Relaxed point defects in Zn2Mo3O8 (P63mc)

Each is one defect in a periodic cell, named by the atoms that it adds and removes. Nearby atoms may have rearranged, and its site needn't be the most stable one. Unless it was free, the lattice is the bulk crystal's, which may come from another functional.

Mo in place of one Zn atom (Mo19O48Zn11, charge +1, atomic moments summing to 2.8 μB), loosely relaxed in r2SCAN:
78
Lattice="0 0 9.9278 8.6424 4.9897 0 0 9.9794 0" pbc="T T T"
Zn 0.002 6.655 0.145
Zn 5.762 6.651 0.145
Zn 2.883 11.642 0.145
O 1.444 0.835 1.319
O 2.88 3.321 1.318
O 1.436 5.822 1.318
O 4.321 5.82 1.303
O 7.2 5.824 1.319
O 0.001 8.316 1.305
O 5.763 8.311 1.318
O 4.322 10.811 1.305
O 7.208 10.812 1.318
O 0 3.326 1.437
O 2.882 8.316 1.425
O 5.762 13.304 1.425
Mo 0 1.432 2.453
Mo 1.642 4.274 2.454
Mo 4.149 4.269 2.471
Mo 2.892 6.447 2.471
Mo 1.259 9.241 2.47
Mo 4.494 9.259 2.472
Mo 7.001 9.263 2.453
Mo 5.753 11.436 2.471
Mo 7.384 14.229 2.472
O 5.762 4.871 3.609
O 1.544 7.544 3.612
O 4.22 7.543 3.608
O 2.882 9.86 3.609
O 4.427 12.533 3.611
O 7.1 12.533 3.609
O 1.335 2.557 3.66
O 0.002 4.866 3.66
O 7.308 7.545 3.661
O 2.888 4.993 3.879
O 0.001 9.972 3.878
O 5.756 9.983 3.878
Zn 5.714 6.625 4.462
Zn 0.001 6.707 4.461
Zn 2.929 11.615 4.46
Mo 0 3.325 5.103
Zn 5.761 3.326 5.134
Zn 2.88 8.316 5.134
O 0 1.697 6.292
O 1.411 4.14 6.29
O 4.316 4.159 6.271
O 7.207 4.162 6.271
O 2.88 6.646 6.271
O 4.327 9.149 6.27
O 7.232 9.129 6.292
O 1.436 9.151 6.272
O 5.764 11.636 6.271
O 2.88 1.663 6.393
O 0 6.652 6.393
O 5.761 6.652 6.394
Mo 1.623 5.726 7.45
Mo 4.136 5.713 7.436
Mo 0 8.529 7.435
Mo 4.506 10.704 7.434
Mo 2.891 3.53 7.451
Mo 7.374 5.71 7.45
Mo 5.752 8.519 7.451
Mo 1.269 10.7 7.453
Mo 7.021 10.717 7.452
O 1.543 2.435 8.588
O 4.22 2.441 8.58
O 0.001 5.107 8.588
O 5.766 5.105 8.582
O 1.344 7.422 8.581
O 4.424 7.43 8.581
O 7.099 7.424 8.589
O 2.876 10.093 8.579
O 7.299 12.411 8.58
O 2.884 4.99 8.853
O 5.757 9.98 8.853
O 8.641 14.964 8.854
Zn 0 3.326 9.412
Zn 5.762 3.327 9.411
Zn 2.882 8.316 9.411

One Zn vacancy (Mo48O128Zn31, charge -2), loosely relaxed in r2SCAN:
207
Lattice="-8.6424 -4.9897 -9.9278 -8.6424 -4.9897 9.9278 -5.7616 9.9794 -9.9278" pbc="T T T"
Mo -13.15 4.276 -17.389
O -12.858 2.549 -16.234
Zn -14.404 1.669 -15.404
Zn -11.533 3.338 -14.737
O -17.285 1.665 -13.581
O -11.527 1.663 -13.581
O -12.969 4.15 -13.571
O -15.838 4.151 -13.573
O -10.081 4.156 -13.581
O -14.405 1.663 -13.462
Mo -11.526 -1.452 -12.415
Mo -18.542 0.727 -12.419
Mo -16.031 0.727 -12.415
Mo -12.782 0.728 -12.415
Mo -10.268 0.727 -12.419
Mo -14.405 3.539 -12.403
Mo -9.903 5.717 -12.412
O -10.179 -2.55 -11.286
O -20.169 0.119 -11.28
O -14.404 0.114 -11.276
O -15.747 2.43 -11.262
O -13.06 2.43 -11.264
O -9.981 2.433 -11.28
O -11.502 5.099 -11.274
O -10.168 7.41 -11.273
O -17.288 0.003 -11.002
O -11.524 0.002 -11.005
O -14.405 4.988 -10.99
O -8.642 4.986 -11.003
Zn -8.64 -1.663 -10.453
Zn -14.407 -1.666 -10.44
Zn -11.519 3.329 -10.441
Zn -11.51 -3.321 -9.757
Zn -8.64 1.647 -9.764
Zn -14.406 1.66 -9.768
Zn -11.516 6.647 -9.778
O -12.963 -4.159 -8.613
O -10.068 -4.185 -8.648
O -17.286 -1.662 -8.604
O -11.539 -1.637 -8.648
O -21.618 0.804 -8.649
O -18.724 0.831 -8.615
O -15.851 0.832 -8.609
O -12.976 0.838 -8.607
O -10.112 0.835 -8.649
O -7.171 0.834 -8.649
O -14.406 3.329 -8.611
O -8.642 3.327 -8.616
O -12.961 5.819 -8.607
O -10.081 5.819 -8.604
O -7.204 5.815 -8.61
O -5.761 8.301 -8.608
O -20.162 -1.665 -8.5
O -14.408 -1.663 -8.499
O -8.641 -1.663 -8.53
O -17.281 3.326 -8.5
O -11.523 3.33 -8.5
O -8.644 8.313 -8.499
Mo -9.893 -5.703 -7.462
Mo -12.766 -0.728 -7.461
Mo -11.514 1.442 -7.462
Mo -5.77 1.441 -7.462
Mo -14.394 -3.534 -7.444
Mo -8.641 -3.506 -7.441
Mo -18.548 -0.72 -7.444
Mo -16.027 -0.722 -7.445
Mo -10.238 -0.741 -7.442
Mo -7.046 -0.742 -7.442
Mo -17.293 1.456 -7.444
Mo -13.148 4.259 -7.445
Mo -9.896 4.255 -7.445
Mo -7.385 4.254 -7.444
Mo -8.638 6.439 -7.445
O -10.039 -2.47 -6.461
O -7.244 -2.47 -6.46
O -8.642 -0.048 -6.461
O -11.519 -5.098 -6.311
O -18.826 -2.436 -6.308
O -15.742 -2.437 -6.308
O -13.054 -2.44 -6.311
O -20.168 -0.108 -6.31
O -14.409 -0.118 -6.307
O -10.178 2.548 -6.311
O -7.106 2.547 -6.309
O -15.943 2.552 -6.309
O -12.864 2.559 -6.306
O -4.421 2.559 -6.306
O -11.522 4.873 -6.309
O -5.761 4.876 -6.309
O -7.306 7.538 -6.307
O -14.401 -4.989 -6.033
O -8.641 -4.981 -6.043
O -17.288 0.003 -6.032
O -11.514 -0.004 -6.043
O -5.77 -0.005 -6.042
O -8.641 4.985 -6.032
Zn -17.283 -3.325 -5.482
Zn -11.461 -3.295 -5.463
Zn -5.82 -3.293 -5.461
Zn -8.644 1.597 -5.464
Zn -14.398 1.66 -5.478
Zn -11.52 6.652 -5.482
Zn -11.508 -6.643 -4.811
Zn -14.386 -1.66 -4.812
Zn -11.515 3.311 -4.809
Zn -5.766 3.314 -4.807
O -18.73 -5.821 -3.655
O -15.844 -5.822 -3.66
O -12.965 -5.824 -3.659
O -14.407 -3.328 -3.66
O -15.843 -0.833 -3.653
O -17.282 1.661 -3.652
O -15.844 4.156 -3.65
O -12.965 4.155 -3.653
O -10.084 4.161 -3.653
O -7.201 4.162 -3.651
O -4.323 4.16 -3.65
O -8.642 -3.356 -3.633
O -12.968 -0.822 -3.645
O -10.109 -0.815 -3.632
O -7.176 -0.816 -3.631
O -4.317 -0.823 -3.644
O -11.533 1.663 -3.644
O -5.753 1.663 -3.645
O -17.288 -3.328 -3.544
O -11.522 -3.326 -3.537
O -5.761 -3.326 -3.535
O -14.405 1.663 -3.535
O -8.643 1.664 -3.536
O -2.881 1.664 -3.536
Mo -14.403 -6.44 -2.496
Mo -15.66 -4.264 -2.496
Mo -13.143 -4.262 -2.49
Mo -9.883 -4.258 -2.492
Mo -7.402 -4.259 -2.491
Mo -17.285 -1.452 -2.492
Mo -11.511 -1.44 -2.492
Mo -5.774 -1.44 -2.49
Mo -16.029 0.722 -2.488
Mo -12.78 0.725 -2.476
Mo -10.27 0.71 -2.49
Mo -7.015 0.71 -2.491
Mo -4.506 0.726 -2.476
Mo -14.403 3.535 -2.487
Mo -8.643 3.534 -2.484
Mo -13.147 5.713 -2.491
O -15.746 -7.543 -1.361
O -13.069 -7.543 -1.352
O -17.287 -4.876 -1.361
O -11.546 -4.881 -1.351
O -15.948 -2.557 -1.353
O -12.88 -2.57 -1.351
O -10.197 -2.561 -1.324
O -7.087 -2.562 -1.322
O -14.412 0.116 -1.336
O -8.643 0.13 -1.322
O -2.873 0.119 -1.338
O -15.745 2.437 -1.348
O -13.069 2.444 -1.337
O -4.214 2.443 -1.338
O -9.977 2.459 -1.346
O -7.309 2.458 -1.345
O -14.406 -4.991 -1.084
O -11.526 0.002 -1.062
O -5.76 0.002 -1.062
Zn -11.53 -6.65 -0.513
Zn -14.405 -1.672 -0.516
Zn -8.642 -1.667 -0.526
Zn -2.884 -1.664 -0.512
Zn -11.52 3.329 -0.513
Zn -11.527 -3.333 0.145
Zn -8.64 1.667 0.15
Zn -14.415 -8.311 0.166
Zn -14.405 1.657 0.159
O -14.386 -6.628 1.278
O -12.951 -4.151 1.323
O -10.08 -4.159 1.316
O -11.522 -1.662 1.315
O -5.755 -1.662 1.321
O -12.961 0.827 1.318
O -10.083 0.835 1.321
O -7.197 0.836 1.322
O -14.403 -1.66 1.427
O -8.639 -1.662 1.426
Mo -13.161 -5.718 2.467
Mo -9.902 -5.713 2.483
Mo -8.642 -3.539 2.476
Mo -12.779 -0.73 2.482
Mo -10.266 -0.726 2.476
Mo -7.013 -0.724 2.476
Mo -4.496 -0.721 2.484
Mo -11.527 1.453 2.482
O -12.871 -7.428 3.62
O -11.517 -5.108 3.622
O -9.983 -2.437 3.618
O -7.302 -2.436 3.618
O -4.22 -2.436 3.62
O -8.641 -0.117 3.618
O -8.643 -4.987 3.895
O -11.521 -0.002 3.894
Zn -11.53 -3.33 4.45
Zn -11.537 -6.654 5.12
Zn -8.643 -1.667 5.118
O -8.644 -3.332 6.272
O -5.764 -3.329 6.384
Mo -9.902 -4.266 7.44
O -8.642 -4.991 8.85
